Relaxed structures: P2/c MgWO4(010) on P42/mnm ZnSb2O6(100)

2 cells of MgWO4(010) on 1 of ZnSb2O6(100), with [001] along [010]; the film is strained by −0.1% and −4.9% in the plane and +2.7% along its normal. The learned potential PET-MAD placed the film on the substrate, for up to three pairs of terminations. DFT then relaxed up to 6 Å on each side of the interface, with the rest of the substrate held and the rest of the film rigid, and the same atoms of each slab alone.

The interface (16 Mg, 112 O, 16 Sb, 16 W and 8 Zn atoms), relaxed in r2SCAN+rVV10:
168
Lattice="4.6675 0 0 0 9.299 0 0 0 56" pbc="T T F"
O 2.943 2.947 7.03
O 2.948 6.352 7.031
O 3.112 0 7.192
Zn 2.572 4.65 7.869
Sb 2.387 1.566 8.179
Sb 2.388 7.731 8.178
O 1.287 0 8.894
O 1.242 3.003 8.973
O 1.242 6.295 8.971
O 3.666 1.577 9.643
O 3.711 4.65 9.597
O 3.665 7.724 9.644
Zn 0.031 0.002 10.531
Sb 4.65 3.098 10.478
Sb 4.65 6.203 10.477
O 0.886 4.651 11.349
O 0.945 1.612 11.4
O 0.945 7.689 11.399
O 3.271 3.051 11.911
O 3.272 6.248 11.913
O 3.228 0.001 11.955
Sb 2.334 1.559 12.83
Zn 2.334 4.65 12.83
Sb 2.334 7.74 12.83
O 1.449 0 13.714
O 1.404 3.04 13.76
O 1.404 6.259 13.76
O 3.737 1.609 14.233
O 3.737 7.689 14.233
O 3.783 4.65 14.279
Zn 0 0 15.163
Sb 0 3.091 15.163
Sb 0 6.208 15.163
O 0.885 4.65 16.048
O 0.93 1.609 16.093
O 0.93 7.689 16.093
O 3.218 0 16.613
O 3.264 3.04 16.567
O 3.264 6.259 16.567
Sb 2.334 1.559 17.497
Zn 2.334 4.65 17.497
Sb 2.334 7.74 17.497
O 1.449 0 18.382
O 1.404 3.04 18.427
O 1.404 6.259 18.427
O 3.737 1.609 18.901
O 3.783 4.65 18.946
O 3.737 7.689 18.901
Zn 0 0 19.831
Sb 0 3.091 19.831
Sb 0 6.208 19.831
O 0.946 1.602 20.733
O 0.898 4.644 20.685
O 0.975 7.711 20.703
O 3.275 3.028 21.279
O 3.327 6.269 21.283
O 3.243 0.035 21.353
Zn 2.33 4.612 22.13
Sb 2.343 7.764 22.15
Sb 2.269 1.574 22.218
O 1.317 6.231 22.856
O 1.211 3.029 23.024
O 1.363 9.271 23.038
O 3.602 7.647 23.703
O 3.483 1.667 23.763
O 3.56 4.652 23.779
Sb 0.089 6.16 24.322
Sb 4.605 3.087 24.561
Zn 0.247 9.203 24.767
O 0.968 4.649 25.196
O 0.969 7.462 25.37
O 0.672 1.627 25.527
O 3.973 3.477 26.768
O 2.591 5.843 27.014
O 4.032 8.185 27.112
O 2.564 1.169 27.161
Mg 0.911 2.218 27.448
Mg 0.999 7.041 27.393
W 3.304 4.619 28.04
W 3.279 0.002 28.255
O 1.815 3.598 28.541
O 0.142 5.625 28.528
O 1.787 8.248 28.726
O 0.113 1.022 28.767
O 4.15 3.581 29.734
O 2.468 5.627 29.775
O 2.441 0.995 29.944
O 4.131 8.235 29.921
W 0.97 4.617 30.255
W 0.949 9.261 30.409
Mg 3.317 2.322 31.149
Mg 3.272 6.916 31.154
O 1.669 3.434 31.393
O 0.241 5.785 31.388
O 0.238 1.165 31.522
O 1.667 8.048 31.51
O 2.589 1.149 32.859
O 3.987 3.431 32.86
O 2.589 5.799 32.859
O 3.987 8.08 32.86
Mg 0.952 2.286 33.163
Mg 0.952 6.936 33.163
W 3.285 4.613 33.999
W 3.285 9.263 33.999
O 0.118 0.993 34.476
O 1.785 3.584 34.472
O 0.118 5.642 34.476
O 1.785 8.234 34.472
O 2.453 0.991 35.67
O 4.12 3.583 35.671
O 2.453 5.641 35.67
O 4.12 8.232 35.671
W 0.951 4.614 36.146
W 0.951 9.263 36.146
Mg 3.286 2.287 36.982
Mg 3.286 6.937 36.982
O 0.256 1.149 37.286
O 1.652 3.43 37.284
O 0.256 5.798 37.286
O 1.652 8.079 37.284
O 2.589 1.149 38.664
O 3.987 3.431 38.665
O 2.589 5.799 38.664
O 3.987 8.08 38.665
Mg 0.952 2.286 38.968
Mg 0.952 6.936 38.968
W 3.285 4.613 39.804
W 3.285 9.263 39.804
O 0.118 0.993 40.281
O 1.785 3.584 40.276
O 0.118 5.642 40.281
O 1.785 8.234 40.276
O 2.453 0.991 41.475
O 4.12 3.583 41.475
O 2.453 5.641 41.475
O 4.12 8.232 41.475
W 0.951 4.614 41.951
W 0.951 9.263 41.951
Mg 3.286 2.287 42.787
Mg 3.286 6.937 42.787
O 0.256 1.149 43.091
O 1.652 3.43 43.089
O 0.256 5.798 43.091
O 1.652 8.079 43.089
O 2.569 1.154 44.462
O 4.005 3.426 44.464
O 2.569 5.803 44.462
O 4.005 8.076 44.464
Mg 0.952 2.287 44.792
Mg 0.952 6.936 44.792
W 3.286 4.614 45.581
W 3.286 9.264 45.581
O 0.084 1 46.1
O 1.816 3.582 46.096
O 0.084 5.65 46.1
O 1.816 8.231 46.096
O 2.4 0.999 47.262
O 4.168 3.579 47.262
O 2.4 5.649 47.262
O 4.168 8.229 47.262
W 0.952 4.612 47.83
W 0.952 9.262 47.83
Mg 3.286 2.287 48.372
Mg 3.286 6.937 48.372
O 0.099 1.077 48.921
O 1.808 3.499 48.919
O 0.099 5.726 48.921
O 1.808 8.148 48.919

The strained slab of P2/c MgWO4(010) alone (16 Mg, 64 O and 16 W atoms), relaxed in r2SCAN+rVV10:
96
Lattice="4.6675 0 0 0 9.299 0 0 0 35.84" pbc="T T F"
O 2.424 1.091 6.974
O 4.113 3.506 6.975
O 2.424 5.74 6.974
O 4.113 8.155 6.975
Mg 0.935 2.298 7.502
Mg 0.935 6.948 7.502
W 3.269 4.623 8.069
W 3.269 9.273 8.069
O 0.057 1.012 8.626
O 1.813 3.584 8.626
O 0.057 5.662 8.626
O 1.813 8.234 8.626
O 2.412 1.004 9.79
O 4.126 3.593 9.791
O 2.412 5.654 9.79
O 4.126 8.243 9.791
W 0.935 4.623 10.3
W 0.935 9.273 10.3
Mg 3.269 2.298 11.096
Mg 3.269 6.948 11.096
O 0.219 1.163 11.42
O 1.652 3.434 11.42
O 0.219 5.813 11.42
O 1.652 8.083 11.42
O 2.571 1.159 12.804
O 3.969 3.44 12.805
O 2.571 5.808 12.804
O 3.969 8.09 12.805
Mg 0.934 2.296 13.108
Mg 0.934 6.945 13.108
W 3.267 4.623 13.944
W 3.267 9.272 13.944
O 0.101 1.002 14.421
O 1.767 3.594 14.417
O 0.101 5.652 14.421
O 1.767 8.243 14.417
O 2.435 1.001 15.615
O 4.102 3.592 15.616
O 2.435 5.65 15.615
O 4.102 8.242 15.616
W 0.933 4.623 16.091
W 0.933 9.273 16.091
Mg 3.268 2.297 16.927
Mg 3.268 6.947 16.927
O 0.238 1.159 17.231
O 1.634 3.439 17.229
O 0.238 5.808 17.231
O 1.634 8.089 17.229
O 2.571 1.159 18.609
O 3.969 3.44 18.61
O 2.571 5.808 18.609
O 3.969 8.09 18.61
Mg 0.934 2.296 18.912
Mg 0.934 6.945 18.912
W 3.267 4.623 19.749
W 3.267 9.272 19.749
O 0.101 1.002 20.226
O 1.767 3.594 20.221
O 0.101 5.652 20.226
O 1.767 8.243 20.221
O 2.435 1.001 21.42
O 4.102 3.592 21.42
O 2.435 5.65 21.42
O 4.102 8.242 21.42
W 0.933 4.623 21.896
W 0.933 9.273 21.896
Mg 3.268 2.297 22.732
Mg 3.268 6.947 22.732
O 0.238 1.159 23.036
O 1.634 3.439 23.034
O 0.238 5.808 23.036
O 1.634 8.089 23.034
O 2.551 1.164 24.407
O 3.988 3.436 24.409
O 2.551 5.813 24.407
O 3.988 8.085 24.409
Mg 0.934 2.297 24.737
Mg 0.934 6.946 24.737
W 3.268 4.624 25.526
W 3.268 9.274 25.526
O 0.066 1.01 26.045
O 1.798 3.591 26.04
O 0.066 5.659 26.045
O 1.798 8.241 26.04
O 2.382 1.009 27.206
O 4.15 3.589 27.207
O 2.382 5.658 27.206
O 4.15 8.238 27.207
W 0.934 4.622 27.774
W 0.934 9.271 27.774
Mg 3.268 2.297 28.317
Mg 3.268 6.946 28.317
O 0.081 1.086 28.866
O 1.79 3.508 28.863
O 0.081 5.736 28.866
O 1.79 8.158 28.863
